Relaxed crystal structures

TlLa4Se3 (I4/mmm), relaxed in r2SCAN:
{"group": "I4/mmm", "cell": {"a": 6.233, "c": 12.499}, "sites": [["Tl", "2a", 0, 0, 0], ["La", "4c", 0, 0.5, 0], ["La", "4e", 0, 0, 0.2553], ["Se", "2b", 0, 0, 0.5], ["Se", "4d", 0, 0.5, 0.25]]}

TlLa4Se3 (I4/mmm), relaxed in PBEsol:
{"group": "I4/mmm", "cell": {"a": 6.136, "c": 12.3}, "sites": [["Tl", "2a", 0, 0, 0], ["La", "4c", 0, 0.5, 0], ["La", "4e", 0, 0, 0.2583], ["Se", "2b", 0, 0, 0.5], ["Se", "4d", 0, 0.5, 0.25]]}

Ac4BiTe3 (I4/mmm), relaxed in r2SCAN:
{"group": "I4/mmm", "cell": {"a": 6.759, "c": 13.492}, "sites": [["Bi", "2a", 0, 0, 0], ["Ac", "4c", 0, 0.5, 0], ["Ac", "4e", 0, 0, 0.2495], ["Te", "2b", 0, 0, 0.5], ["Te", "4d", 0, 0.5, 0.25]]}

Sc4P3S (I4/mmm), relaxed in r2SCAN:
{"group": "I4/mmm", "cell": {"a": 5.287, "c": 10.586}, "sites": [["Sc", "4c", 0, 0.5, 0], ["Sc", "4e", 0, 0, 0.2533], ["S", "2a", 0, 0, 0], ["P", "2b", 0, 0, 0.5], ["P", "4d", 0, 0.5, 0.25]]}
